Relaxed point defects in BiTa2O6F (Imma)

Each is one defect in a periodic cell, named by the atoms that it adds and removes. Nearby atoms may have rearranged, and its site needn't be the most stable one. Unless it was free, the lattice is the bulk crystal's, which may come from another functional.

Ta in place of one O atom (Bi8F8O47Ta17, charge +3), loosely relaxed in r2SCAN:
80
Lattice="-7.3048 7.5104 0 -7.3048 -7.5104 0 -7.3048 0 10.4229" pbc="T T T"
Bi -7.022 -0.053 0.012
Ta -11.067 3.612 0.002
Ta -3.633 -0.132 0.071
Bi -7.487 -3.834 0.185
O -3.641 -1.966 0.551
O -11.028 -1.932 0.636
O -9.391 -4.259 1.234
F -7.259 -1.891 1.241
O -9.417 3.232 1.161
O -9.501 0.432 1.253
O -5.153 0.414 1.305
O -2.22 0.41 1.317
O -12.366 3.161 1.344
O -4.935 3.262 1.407
F -6.987 5.824 1.414
O -12.264 0.271 1.574
O -7.268 -5.559 1.845
O -7.241 1.935 1.808
Ta -9.091 1.769 2.532
Ta -9.092 -5.749 2.597
Ta -5.456 1.879 2.619
Ta -12.785 1.831 2.745
Ta -13.043 -1.104 2.816
O -10.845 2.039 3.299
O -10.899 -5.55 3.392
F -11.306 -1.568 3.644
O -15.912 0.508 3.939
O -8.524 0.506 3.862
O -8.689 3.321 3.91
O -13.204 -4.256 3.956
O -8.76 -4.246 3.96
F -10.829 5.985 3.962
O -5.678 0.5 4.081
O -13.144 3.18 4.054
O -14.142 -1.575 4.263
O -7.229 -1.939 4.531
Bi -10.635 -3.683 4.936
Bi -10.588 3.945 4.888
Ta -7.293 -0.162 5.167
Ta -14.556 3.753 5.233
Bi -11.391 0.367 5.337
Ta -7.259 3.463 5.298
Ta -14.672 0.085 5.379
Bi -3.925 0.108 5.4
O -14.584 1.878 5.85
O -7.281 1.777 5.917
F -11.086 -5.263 6.285
F -11.185 2.297 6.327
O -8.837 4.268 6.308
O -8.918 -3.301 6.353
O -13.422 -3.14 6.535
O -15.974 -0.576 6.495
O -8.538 -0.615 6.548
O -5.751 -0.504 6.469
O -13.097 -0.403 6.532
O -13.504 4.304 6.701
O -10.975 5.586 7.053
O -10.999 -1.88 7.195
Ta -16.452 -2.004 7.847
Ta -9.191 -1.952 7.76
Ta -12.826 -1.944 7.878
Ta -12.756 5.577 7.904
O -14.652 -1.759 8.641
O -14.654 5.681 8.692
O -17.014 -0.57 9.025
F -14.769 -5.582 9.05
O -12.407 -3.323 9.136
O -9.518 -0.494 9.142
O -12.298 4.2 9.123
O -16.71 -3.345 9.198
F -14.768 1.892 9.236
O -16.75 4.131 9.15
O -19.879 -0.47 9.271
O -12.486 -0.496 9.255
O -18.359 1.778 9.905
O -10.967 1.805 9.917
Bi -7.436 0.011 9.997
Ta -18.222 -0.127 10.408
Ta -10.971 3.622 10.42
Bi -14.961 3.695 10.359

Ta in place of one O atom (Bi8F8O47Ta17, charge +5), loosely relaxed in r2SCAN:
80
Lattice="-7.3048 7.5104 0 -7.3048 -7.5104 0 -7.3048 0 10.4229" pbc="T T T"
Ta -3.742 -3.597 0.145
Ta -11.062 -0.212 0.236
Bi -7.598 -0.011 0.199
O -11.629 1.743 0.466
O -3.589 -1.852 0.659
O -11.056 -1.983 0.796
O -9.424 3.23 1.136
O -9.343 -4.27 1.161
F -7.799 -1.94 1.227
O -2.117 0.465 1.22
O -4.988 3.281 1.25
O -9.448 0.439 1.255
O -5.058 0.522 1.286
O -5.271 -3.749 1.401
O -7.195 -5.69 1.604
F -7.144 5.459 1.571
O -12.598 -0.15 1.847
O -7.286 1.834 1.799
Ta -12.659 2.032 2.198
Ta -5.455 1.942 2.527
Ta -9.062 -5.626 2.611
Ta -9.124 1.92 2.667
Ta -13.098 -1.749 2.983
O -10.971 1.739 3.224
O -10.865 -5.62 3.272
O -13.283 -3.838 3.615
F -11.29 -2.037 3.665
O -15.617 0.605 3.828
O -13.166 3.038 3.812
O -8.679 -4.214 3.942
O -8.584 0.544 3.872
O -8.793 3.334 3.928
O -5.722 0.678 4.044
F -11.191 5.652 4.08
O -14.348 -1.657 4.345
O -7.181 -1.825 4.528
Bi -11.379 0.113 5.069
Ta -14.348 3.835 5.076
Ta -7.309 -0.036 5.18
Bi -3.938 0.057 5.214
Ta -7.257 3.68 5.245
Bi -10.444 -3.757 5.346
Ta -14.619 0.222 5.449
Bi -10.763 3.92 5.391
O -7.247 1.943 5.754
O -14.455 1.987 5.886
F -11.398 1.921 6.246
O -8.613 -3.254 6.407
O -13.158 -3.225 6.385
O -15.995 -3.098 6.378
O -5.709 -0.412 6.429
O -12.996 4.351 6.352
F -10.75 -5.555 6.46
O -13.076 -0.479 6.478
O -8.517 -0.481 6.578
O -15.967 -0.334 6.6
O -10.864 -2.026 7.015
O -10.861 5.673 7.022
Ta -12.726 -1.97 7.812
Ta -9.102 -1.847 7.784
Ta -16.401 -1.766 7.891
Ta -12.745 5.678 7.856
O -14.546 -1.862 8.532
O -14.545 5.496 8.549
O -12.165 4.264 9.006
O -12.24 -3.362 9.078
O -12.215 -0.57 9.066
F -15.046 -5.714 9.227
O -16.701 -3.222 9.178
O -19.592 -0.481 9.189
O -9.428 -0.533 9.202
F -15.162 1.777 9.22
O -16.802 4.201 9.176
O -16.876 -0.51 9.319
O -10.922 1.856 9.798
Bi -14.979 3.638 10.232
Ta -10.933 3.67 10.349
Bi -14.824 -3.749 10.407
Ta -11.028 0.036 10.4
Bi -7.638 0.044 10.414

Ta in place of one O atom (Bi8F8O47Ta17, charge -1), loosely relaxed in r2SCAN:
80
Lattice="-7.3048 7.5104 0 -7.3048 -7.5104 0 -7.3048 0 10.4229" pbc="T T T"
Ta -3.516 -0.011 0.046
Ta -11.015 -3.777 0.146
Bi -7.763 3.872 0.116
Ta -3.885 -3.715 0.191
Bi -7.584 -3.584 0.22
O -3.647 -1.809 0.657
O -11.398 -1.686 0.914
O -12.661 0.448 1.188
O -5.145 0.532 1.188
F -7.292 -1.577 1.265
O -9.702 0.51 1.303
O -2.15 0.511 1.293
O -9.518 3.29 1.318
F -7.102 6.063 1.264
O -9.42 -4.129 1.391
O -12.397 3.299 1.487
O -5.065 3.363 1.458
O -7.27 -5.513 1.561
O -7.301 1.883 1.836
Ta -12.76 -1.163 2.469
Ta -9.089 1.74 2.615
Ta -8.872 -5.715 2.672
Ta -5.396 1.846 2.717
Ta -12.978 1.678 2.869
O -10.888 -5.68 3.284
O -10.921 1.974 3.446
F -11.3 -2.013 3.565
F -10.772 5.728 3.846
O -13.935 -1.618 3.948
O -8.629 0.405 3.877
O -5.861 0.375 3.887
O -16.225 0.346 4.005
O -8.918 -4.3 4.094
O -5.92 3.116 4.078
O -8.703 3.203 4.064
O -12.895 3.304 4.161
O -7.335 -2.128 4.541
Ta -14.443 0.123 4.847
Bi -11.437 0.21 5.024
Bi -10.785 3.724 4.953
Ta -7.248 -0.362 5.082
Ta -14.532 3.427 5.179
Bi -10.677 -3.727 5.294
Bi -18.028 -0.123 5.296
Ta -7.278 3.3 5.459
O -7.264 1.597 5.985
O -14.676 1.721 5.99
O -16.084 -0.687 6.288
O -13.21 -0.586 6.337
F -11.043 2.011 6.34
F -10.779 -5.573 6.383
O -5.82 -0.673 6.387
O -8.84 -3.379 6.475
O -8.589 -0.668 6.5
O -13.285 -3.317 6.606
O -13.384 4.12 6.64
O -8.688 4.109 6.606
O -10.962 5.563 7.041
O -10.975 -1.991 7.173
Ta -16.422 -1.913 7.77
Ta -12.823 -1.875 7.797
Ta -9.124 -1.925 7.795
Ta -12.815 5.491 7.777
O -14.642 -1.671 8.57
O -14.622 5.601 8.67
O -17.052 -0.471 9.026
F -14.596 -5.239 9.087
O -19.845 -0.374 9.079
O -9.566 -0.447 9.08
O -12.405 -0.392 9.152
O -12.214 4.328 9.19
O -12.45 -3.15 9.255
F -14.659 2.168 9.283
O -16.794 4.242 9.299
O -16.754 -3.099 9.401
O -18.402 1.935 9.903
Bi -14.457 -7.242 9.986
O -10.928 1.969 9.976
Ta -18.301 0.093 10.305
Bi -14.209 0.151 10.348

Ta in place of one O atom (Bi8F8O47Ta17, charge -3), loosely relaxed in r2SCAN:
80
Lattice="-7.3048 7.5104 0 -7.3048 -7.5104 0 -7.3048 0 10.4229" pbc="T T T"
Bi -6.97 3.573 0.029
Bi -7.555 -0.202 0.09
Ta -10.977 -0.131 0.076
Ta -3.735 -0.13 0.103
O -10.896 -2.008 0.528
O -3.592 -2.04 0.558
Bi -7.597 6.95 0.76
O -5.15 -4.371 0.992
O -9.251 3.264 0.98
F -7.33 -2.246 1.054
O -5.096 3.137 1.137
O -9.524 -4.39 1.224
O -9.375 0.381 1.272
O -12.344 0.242 1.441
O -5.038 0.313 1.449
O -2.19 0.354 1.377
O -7.184 1.869 1.712
O -7.275 -5.245 1.769
F -6.598 5.075 1.862
Ta -9.041 1.975 2.508
Ta -8.961 -5.685 2.667
Ta -5.372 1.826 2.658
Ta -12.808 1.987 2.667
O -10.861 2.242 2.887
O -10.875 -5.505 3.145
Ta -13.206 -0.795 3.123
F -11.607 -2.003 3.161
O -8.53 3.409 3.715
O -8.691 -4.145 3.819
O -13.057 -4.183 3.914
O -8.55 0.699 3.869
O -13.21 3.407 3.863
O -5.714 0.594 4.108
O -16.365 0.599 4.223
F -11.009 5.795 4.16
O -14.52 -1.559 4.361
O -7.31 -1.698 4.53
Bi -11.627 0.464 5.002
Ta -7.409 -3.509 5.094
Ta -7.273 3.767 5.106
Bi -11.084 -3.324 5.192
Ta -7.327 0.11 5.26
Bi -18.293 -0.008 5.412
Ta -14.751 0.28 5.432
Bi -11.257 3.491 5.426
O -7.297 2.047 5.815
O -14.641 2.079 5.812
F -11.057 -5.209 6.2
O -13.055 -3.068 6.253
O -8.876 -3.099 6.263
O -13.124 4.262 6.343
O -15.844 -3.067 6.384
O -5.88 -0.455 6.533
O -8.654 -0.36 6.535
O -16.224 -0.395 6.563
O -13.544 -0.401 6.795
O -11.021 -1.831 7.051
O -10.963 5.605 7.066
F -10.849 2.635 7.276
Ta -16.446 -1.958 7.825
Ta -9.178 -1.739 7.799
Ta -12.82 -1.844 7.865
Ta -12.813 5.621 7.856
O -14.644 5.468 8.372
O -14.632 -1.998 8.618
O -9.652 -3.34 8.867
O -16.872 -3.377 9.02
O -12.411 -3.392 9.031
O -19.554 -0.586 9.12
O -12.452 4.17 9.15
O -12.427 -0.577 9.246
O -9.622 -0.548 9.163
O -16.678 -0.566 9.264
F -14.562 1.712 9.29
F -14.443 -6.392 9.816
O -18.205 1.718 9.878
O -10.964 1.707 9.906
Bi -14.294 -4.123 10.278
Ta -18.109 3.637 10.268
Ta -10.832 3.588 10.378

Ta in place of one O atom (Bi8F8O47Ta17, charge +2, atomic moments summing to 0.8 μB), loosely relaxed in r2SCAN:
80
Lattice="-7.3048 7.5104 0 -7.3048 -7.5104 0 -7.3048 0 10.4229" pbc="T T T"
Ta -10.939 -3.545 0.145
Ta -3.687 -3.533 0.114
Bi -7.293 -4.016 0.28
O -11.018 -1.731 0.639
O -3.553 -1.733 0.609
F -7.267 6.222 0.709
F -7.584 -1.803 1.113
O -9.512 0.552 1.189
O -9.394 -4.084 1.34
O -12.573 0.538 1.283
O -4.874 0.565 1.307
O -1.958 0.584 1.252
O -5.224 -4.057 1.367
O -9.69 3.293 1.485
O -4.972 3.3 1.465
Ta -14.599 0.31 1.926
O -7.298 1.83 1.974
Ta -5.457 1.824 2.581
Ta -9.13 1.893 2.622
Ta -9.269 -5.415 2.712
Ta -12.652 2.111 2.725
O -10.941 1.612 3.451
O -10.954 -5.785 3.566
O -15.834 0.375 3.591
O -13.404 0.403 3.598
O -8.777 0.306 3.902
O -5.821 0.319 3.928
O -8.643 -4.281 4.021
O -13.089 -4.378 4.126
F -11.031 -2.132 4.081
O -8.824 3.131 4.12
O -13.065 3.234 4.129
F -10.884 5.414 4.103
O -14.62 -2.068 4.63
O -7.273 -2.078 4.706
Ta -7.309 -0.253 5.069
Ta -14.62 -0.254 5.177
Bi -10.685 -0.171 5.15
Bi -3.921 -0.141 5.198
Bi -11.308 -3.886 5.442
Ta -14.579 3.523 5.449
Ta -7.283 3.527 5.394
Bi -10.68 3.665 5.458
O -14.604 1.682 5.772
O -7.316 1.686 5.832
O -13.084 -0.56 6.325
O -16.141 -0.536 6.34
O -8.796 -0.648 6.403
O -5.831 -0.647 6.428
F -11.391 -5.871 6.525
F -10.609 1.64 6.451
O -13.145 -3.335 6.576
O -13.102 4.039 6.646
O -8.764 4.191 6.565
O -8.682 -3.431 6.661
O -10.941 5.557 7.039
O -10.952 -2.015 7.053
Ta -9.183 -1.983 7.821
Ta -12.731 5.515 7.811
Ta -16.425 -1.812 7.865
Ta -12.76 -1.739 7.908
F -14.767 -4.683 8.516
O -14.604 -1.621 8.5
O -14.59 5.494 8.511
Bi -7.31 0.681 8.933
O -19.682 -0.438 9.036
O -12.129 -0.38 9.04
O -9.359 -0.391 9.065
O -16.928 -3.099 9.186
O -12.379 -3.115 9.228
O -16.856 -0.366 9.152
F -14.728 2.115 9.289
O -16.739 4.268 9.326
O -12.502 4.258 9.344
O -18.407 2.013 9.949
O -10.811 2.029 9.929
Bi -14.585 4.011 10.28
Bi -15.038 0.034 10.393
Ta -18.467 0.186 10.41
Ta -10.776 0.203 10.386

Ta in place of one O atom (Bi8F8O47Ta17, charge +4, atomic moments summing to 0.8 μB), loosely relaxed in r2SCAN:
80
Lattice="-7.3048 7.5104 0 -7.3048 -7.5104 0 -7.3048 0 10.4229" pbc="T T T"
Ta -11.016 -3.737 0.126
Ta -3.68 -3.587 0.059
Bi -7.627 3.842 0.09
Bi -7.62 -3.533 0.191
O -3.602 -1.727 0.605
O -11.235 -1.679 0.829
O -2.146 0.61 1.14
F -6.897 6.028 1.132
F -7.395 -1.58 1.245
O -9.598 0.56 1.227
O -5.168 0.598 1.196
O -9.427 3.346 1.292
O -9.451 -4.115 1.356
O -4.969 -3.948 1.517
O -12.457 0.404 1.577
O -5.02 3.569 1.604
O -7.256 2.02 1.77
O -7.245 -5.415 1.934
Ta -12.526 -1.449 2.363
Ta -9.085 -5.689 2.614
Ta -9.082 1.798 2.556
Ta -12.725 2.142 2.59
Ta -5.487 1.944 2.678
O -10.932 -5.652 3.308
O -10.878 1.95 3.358
F -11.129 -2.244 3.532
O -8.446 0.418 3.716
O -13.834 -1.507 3.793
O -15.903 0.369 3.768
O -5.724 0.392 3.933
F -10.993 5.566 3.947
O -8.825 -4.399 4.148
O -6.033 3.084 4.123
O -13.093 3.13 4.157
O -8.756 3.155 4.157
O -7.278 -2.175 4.551
Ta -7.303 -0.379 5.017
Bi -11.478 0.114 4.976
Ta -14.584 -0.149 5.076
Bi -3.926 -0.112 5.129
Bi -10.659 3.694 5.206
Bi -10.621 -3.845 5.304
Ta -14.548 3.526 5.405
Ta -7.337 3.175 5.558
O -14.548 1.635 5.741
O -7.276 1.464 6.059
O -15.834 -0.832 6.33
O -5.723 -0.684 6.286
F -11.175 1.855 6.329
F -10.963 -5.673 6.374
O -13.113 -0.662 6.368
O -8.649 -0.725 6.361
O -8.832 -3.435 6.565
O -8.852 4.022 6.629
O -13.435 -3.343 6.673
O -13.406 4.154 6.784
O -10.958 5.578 7.095
O -10.998 -2.06 7.206
Ta -16.45 -1.915 7.823
Ta -12.854 -1.946 7.838
Ta -9.186 -1.856 7.75
Ta -12.789 5.614 7.877
O -14.652 5.789 8.615
O -14.652 -1.776 8.692
O -17.032 -0.402 8.983
O -9.555 -0.352 9.032
F -14.813 -5.283 9.128
O -12.448 -0.406 9.148
O -19.86 -0.325 9.154
F -14.714 2.135 9.236
O -12.389 -3.194 9.258
O -16.739 4.294 9.285
O -12.307 4.392 9.253
O -16.778 -3.083 9.414
Bi -7.428 0.191 9.932
O -11.049 2.033 9.943
O -18.463 1.99 10.021
Ta -18.274 0.149 10.28
Bi -14.286 0.142 10.332
Ta -10.941 0.065 10.398

Ta in place of one O atom (Bi8F8O47Ta17, charge +6, atomic moments summing to 0.7 μB), loosely relaxed in r2SCAN:
80
Lattice="-7.3048 7.5104 0 -7.3048 -7.5104 0 -7.3048 0 10.4229" pbc="T T T"
Bi -7.55 -3.732 0.029
Bi -0.382 0.062 0.004
Ta -3.761 -3.566 0.142
Bi -7.631 -0.017 0.124
Ta -11.108 -0.079 0.215
O -11.639 1.814 0.399
O -3.634 -1.809 0.678
O -11.267 -1.892 0.926
O -9.425 3.274 1.121
O -9.389 -4.237 1.212
F -7.883 -1.901 1.211
O -9.462 0.493 1.212
O -2.161 0.508 1.198
O -5.073 0.57 1.313
O -5.307 -3.716 1.397
F -7.014 5.373 1.388
O -4.975 3.535 1.509
O -7.22 -5.691 1.654
O -12.481 -0.057 1.842
O -7.275 1.903 1.76
Ta -12.671 2.082 2.215
Ta -12.7 -2.054 2.508
Ta -9.091 -5.64 2.641
Ta -9.107 1.949 2.636
Ta -5.486 1.916 2.59
O -10.948 1.862 3.167
O -10.898 -5.609 3.292
F -11.065 -2.086 3.586
O -13.346 -3.877 3.708
O -15.769 0.501 3.833
O -8.578 0.549 3.833
O -13.189 3.002 3.84
O -13.611 -1.202 3.944
O -8.698 -4.273 4
O -5.758 0.671 4.05
O -8.798 3.331 3.975
F -11.045 5.659 4.103
O -7.19 -1.91 4.521
Ta -7.346 -0.136 5.14
Bi -11.331 0.125 5.166
Ta -14.369 3.757 5.156
Bi -3.94 0.031 5.257
Ta -14.566 0.118 5.296
Ta -7.279 3.52 5.316
Bi -10.463 -3.775 5.368
Bi -10.717 3.862 5.37
O -14.462 1.869 5.824
O -7.24 1.825 5.866
O -13.281 -3.178 6.425
O -5.761 -0.477 6.4
F -10.828 1.806 6.392
O -13.038 4.277 6.435
O -8.749 4.301 6.418
F -10.765 -5.578 6.493
O -8.633 -3.287 6.453
O -15.855 -0.521 6.494
O -13.027 -0.466 6.473
O -8.634 -0.514 6.484
O -10.907 -2.037 7.045
O -10.888 5.692 7.032
Ta -12.769 -1.944 7.826
Ta -9.137 -1.825 7.786
Ta -16.421 -1.783 7.878
Ta -12.767 5.677 7.873
O -14.585 5.564 8.541
O -14.585 -1.872 8.594
O -12.257 -3.329 9.085
O -12.296 -0.526 9.096
F -15.304 1.739 9.149
O -12.234 4.314 9.109
O -16.771 -3.212 9.227
O -9.487 -0.482 9.182
O -19.595 -0.441 9.167
O -16.845 4.241 9.181
F -15.095 -5.69 9.26
O -16.901 -0.536 9.314
O -11.064 1.926 9.885
Bi -15.01 3.597 10.161
Ta -11.07 0.033 10.408
Ta -10.946 3.698 10.393

Ta in place of one O atom (Bi8F8O47Ta17, charge -2, atomic moments summing to 0.8 μB), loosely relaxed in r2SCAN:
80
Lattice="-7.3048 7.5104 0 -7.3048 -7.5104 0 -7.3048 0 10.4229" pbc="T T T"
Bi -6.969 3.565 0.018
Bi -7.55 -0.184 0.086
Ta -10.96 -0.13 0.071
Ta -3.742 -0.119 0.09
O -10.898 -2.007 0.519
O -3.618 -2.025 0.549
Bi -7.625 6.944 0.701
O -5.153 -4.377 1.03
F -7.34 -2.241 1.018
O -9.303 3.268 1.039
O -5.098 3.143 1.133
O -9.538 -4.38 1.239
O -9.363 0.388 1.269
O -5.045 0.329 1.437
O -2.182 0.355 1.363
O -12.286 0.238 1.487
O -7.2 1.876 1.719
O -7.295 -5.256 1.752
F -6.652 5.055 1.867
Ta -9.06 1.965 2.532
Ta -5.383 1.839 2.643
Ta -8.98 -5.677 2.67
Ta -12.848 1.952 2.671
O -10.884 2.095 2.984
F -11.623 -2 3.124
Ta -13.244 -0.825 3.069
O -10.887 -5.493 3.154
O -8.544 3.391 3.744
O -8.682 -4.152 3.825
O -13.076 -4.183 3.913
O -8.546 0.676 3.882
O -13.196 3.37 3.885
O -5.694 0.596 4.121
O -16.372 0.58 4.207
F -11.128 5.788 4.17
O -14.477 -1.535 4.377
O -7.295 -1.711 4.531
Ta -7.403 -3.519 5.108
Bi -11.565 0.41 5.108
Ta -7.277 3.727 5.139
Bi -11.088 -3.334 5.16
Ta -7.336 0.083 5.264
Bi -3.792 0.014 5.382
Ta -14.804 0.287 5.446
Bi -11.255 3.515 5.425
O -7.293 2.023 5.845
O -14.646 2.076 5.824
F -11.101 -5.204 6.186
O -13.062 -3.061 6.247
O -8.866 -3.116 6.272
O -15.869 -3.059 6.369
O -13.119 4.268 6.351
O -5.856 -0.453 6.525
O -8.645 -0.38 6.542
O -16.149 -0.361 6.617
O -13.294 -0.314 6.586
O -10.996 -1.855 7.033
O -10.956 5.631 7.064
F -10.843 2.69 7.296
Ta -16.459 -1.963 7.826
Ta -12.788 -1.837 7.848
Ta -9.17 -1.77 7.809
Ta -12.805 5.622 7.869
O -14.632 5.47 8.378
O -14.603 -1.896 8.502
O -9.633 -3.35 8.901
O -12.403 -3.347 9.026
O -16.807 -3.368 9.05
O -19.569 -0.582 9.141
O -9.629 -0.556 9.153
O -12.421 -0.541 9.205
O -12.45 4.169 9.153
O -16.678 -0.57 9.271
F -14.568 1.716 9.273
F -14.446 -6.384 9.799
O -18.222 1.727 9.885
O -10.953 1.72 9.899
Bi -14.292 -4.127 10.289
Ta -18.117 3.642 10.29
Ta -10.822 3.595 10.374

Ta in place of one Bi atom (Bi7F8O48Ta17, charge +2), loosely relaxed in r2SCAN:
80
Lattice="-7.3048 7.5104 0 -7.3048 -7.5104 0 -7.3048 0 10.4229" pbc="T T T"
Ta -3.794 -3.627 0.047
Ta -10.965 0.108 0.016
Ta -11.073 -3.621 0.075
Bi -6.888 0.013 0.191
Ta -14.19 0.18 0.428
O -10.946 -1.797 0.61
O -3.556 -1.8 0.581
F -7.289 -2.079 1.028
O -1.726 0.446 0.96
F -7.311 5.936 1.039
O -9.366 -4.203 1.14
O -9.566 0.531 1.235
O -9.413 3.285 1.188
O -12.527 0.452 1.347
O -5.048 0.483 1.273
O -5.009 3.346 1.427
O -12.254 3.37 1.485
O -7.14 -5.72 1.72
O -7.238 1.789 1.899
Ta -9.017 -5.562 2.494
Ta -9.069 1.913 2.531
Ta -5.417 1.947 2.664
Ta -12.73 2.086 2.806
O -10.832 -5.763 3.172
O -10.905 1.766 3.328
O -8.43 -4.294 3.696
O -16.03 0.454 3.826
O -13.165 0.527 3.934
O -8.714 0.454 3.897
O -13.119 -4.256 4.032
O -5.756 0.502 3.997
O -8.822 3.255 3.968
F -10.615 5.428 3.957
F -10.704 -2.225 4.103
O -13.021 3.327 4.154
O -14.572 -1.873 4.646
O -7.232 -1.859 4.687
Bi -10.581 -0.092 4.918
Bi -17.936 -0.044 4.877
Ta -14.64 -3.675 5.2
Ta -7.369 -3.661 5.247
Ta -14.52 0.095 5.206
Ta -7.162 0.087 5.251
Bi -10.74 3.693 5.342
Bi -11.211 -3.788 5.595
O -14.686 1.891 5.765
O -7.337 1.895 5.778
F -10.819 -5.869 6.334
O -8.959 -3.308 6.342
O -16.187 -0.498 6.318
O -8.853 -0.546 6.324
F -10.652 1.654 6.288
O -8.849 4.244 6.448
O -13.27 -3.284 6.59
O -13.292 -0.446 6.588
O -5.989 -0.426 6.692
O -13.404 4.252 6.692
O -11.083 5.469 7.004
O -11.087 -2.032 7.08
Ta -16.573 -1.751 7.736
Ta -9.194 -1.846 7.714
Ta -12.876 -1.764 7.883
Ta -12.884 5.62 7.857
O -14.753 -1.831 8.555
O -14.768 5.513 8.555
O -9.8 -0.464 8.866
O -17.299 -0.431 8.891
O -16.868 -3.196 9.136
O -16.865 4.193 9.126
O -12.453 4.293 9.24
O -12.525 -3.184 9.261
O -12.476 -0.431 9.257
F -14.71 1.836 9.322
F -14.708 -6.119 9.446
O -20.198 -0.47 9.534
O -18.44 1.935 9.93
O -10.932 1.934 9.967
Bi -14.983 -3.724 10.101
Bi -14.998 3.809 10.194
Ta -10.752 0.096 10.39

Bi in place of one F atom (Bi9F7O48Ta16, charge +2), loosely relaxed in r2SCAN:
80
Lattice="-7.3048 7.5104 0 -7.3048 -7.5104 0 -7.3048 0 10.4229" pbc="T T T"
Bi -7.57 -3.745 0.013
Bi -0.266 -0.038 0.021
Ta -3.646 -3.669 0.086
Ta -10.955 -0.088 0.079
Bi -7.517 0.108 0.068
Bi -7.509 3.62 0.076
O -10.895 -1.889 0.586
O -3.59 -1.875 0.586
O -9.373 -4.26 1.185
F -7.755 -1.855 1.163
O -9.353 0.484 1.213
O -2.066 0.493 1.191
O -9.352 3.252 1.204
F -7.753 5.584 1.173
O -4.955 0.475 1.321
O -4.975 3.265 1.311
O -12.216 0.498 1.363
O -12.226 3.249 1.357
O -7.208 -5.642 1.829
O -7.217 1.867 1.798
Ta -9.082 -5.64 2.64
Ta -12.767 1.874 2.611
Ta -5.436 1.863 2.578
Ta -9.128 1.868 2.67
O -10.876 -5.623 3.337
O -10.877 1.872 3.415
O -8.578 -4.232 3.841
O -8.556 0.484 3.845
O -8.56 3.284 3.819
O -15.902 0.483 3.868
O -13.034 -4.237 3.967
F -11.431 -1.836 3.99
O -13.037 0.512 4.038
O -5.721 0.486 3.987
O -13.035 3.248 4.03
F -11.418 5.574 4.008
O -7.311 -1.862 4.688
O -14.62 -1.845 4.682
Bi -11.237 -3.715 5.134
Ta -14.607 -3.694 5.169
Ta -7.308 -3.68 5.181
Bi -3.926 -0.061 5.151
Ta -14.615 0.052 5.248
Bi -11.234 -0.006 5.263
Ta -7.299 0.081 5.253
Bi -11.235 3.737 5.277
O -7.277 1.905 5.771
O -14.647 1.891 5.854
F -11.359 -5.636 6.331
O -13.002 -3.262 6.379
O -13.027 -0.498 6.431
O -5.698 -0.483 6.398
O -13.025 4.255 6.425
O -15.91 -3.287 6.548
F -11.412 1.864 6.459
O -8.582 -3.338 6.622
O -8.614 -0.455 6.57
O -15.905 -0.408 6.636
O -10.854 -1.885 7.003
O -10.857 5.626 7.007
Ta -16.39 -1.928 7.773
Ta -9.085 -1.845 7.769
Ta -12.736 -1.918 7.851
Ta -12.742 5.654 7.856
Bi -16.436 1.877 8.209
O -14.511 -1.907 8.557
O -14.513 5.659 8.564
O -12.196 -3.298 9.072
O -19.496 -0.472 9.073
O -12.206 -0.506 9.056
O -12.222 4.247 9.066
O -16.674 -3.219 9.236
O -9.367 -0.555 9.243
O -16.662 -0.399 9.163
O -16.664 4.136 9.155
F -15.097 -5.648 9.286
O -18.042 1.869 9.752
O -10.922 1.874 9.819
Ta -10.956 0.041 10.4
Ta -10.962 3.717 10.415

Bi in place of one F atom (Bi9F7O48Ta16, charge +4), loosely relaxed in r2SCAN:
80
Lattice="-7.3048 7.5104 0 -7.3048 -7.5104 0 -7.3048 0 10.4229" pbc="T T T"
Ta -10.955 0.012 0.031
Ta -3.707 0.044 0.004
Bi -0.312 0.011 0.04
Ta -10.816 3.793 0.035
Ta -10.817 -3.724 0.062
Bi -6.88 3.752 0.132
Bi -7.557 -0.032 0.25
O -3.611 -1.881 0.527
O -10.905 -1.865 0.577
O -5.133 -4.243 1.215
F -7.37 -1.865 1.218
O -2.115 0.477 1.217
F -7.142 5.519 1.2
O -9.51 -4.237 1.333
O -9.366 0.43 1.298
O -5.056 0.434 1.335
O -9.502 3.29 1.339
O -5.129 3.3 1.297
O -12.24 0.499 1.368
O -7.268 1.86 1.84
O -7.265 -5.714 1.854
Ta -9.117 -5.619 2.641
Ta -5.47 1.811 2.629
Ta -12.774 1.883 2.559
Ta -9.149 1.93 2.67
O -10.941 -5.636 3.354
O -10.942 1.868 3.414
O -8.596 -4.26 3.895
O -16.023 0.451 3.915
O -8.682 0.505 3.935
O -8.605 3.256 3.915
O -13.098 -4.264 3.999
F -11.439 -1.837 3.965
O -13.129 0.538 4.031
O -5.828 0.483 4.021
O -13.039 3.27 4.024
F -11.391 5.635 4.035
O -14.659 -1.899 4.663
O -7.342 -1.854 4.667
Bi -11.287 -3.647 5.091
Ta -7.269 -3.641 5.12
Ta -14.669 -0.109 5.115
Bi -4.012 -0.085 5.189
Bi -11.254 0.054 5.202
Ta -7.431 0.056 5.281
Bi -11.199 3.746 5.287
Ta -7.339 3.7 5.284
O -14.691 1.884 5.921
O -7.32 1.878 5.889
O -13.027 -3.297 6.401
O -13.073 -0.52 6.404
O -5.796 -0.478 6.442
F -11.42 1.874 6.444
O -13.018 4.255 6.437
O -8.741 -0.517 6.535
F -10.589 -5.581 6.555
O -15.945 -3.22 6.558
O -8.54 -3.431 6.669
O -15.929 -0.275 6.678
O -10.893 -1.98 7.033
O -10.891 5.684 7
Bi -16.001 1.925 7.587
Ta -12.734 -1.851 7.817
Ta -16.414 -1.893 7.851
Ta -9.12 -1.876 7.852
Ta -12.76 5.665 7.867
O -14.534 -1.958 8.566
O -14.551 5.7 8.565
O -19.472 -0.475 9.048
O -12.252 -0.474 9.039
O -16.849 -3.243 9.12
O -16.771 4.143 9.097
F -14.598 -5.675 9.246
O -12.393 -3.313 9.159
O -9.406 -0.508 9.222
O -12.461 4.255 9.241
O -16.598 -0.435 9.255
O -18.116 1.866 9.847
O -10.971 1.894 9.906
Bi -14.229 -3.761 10.295
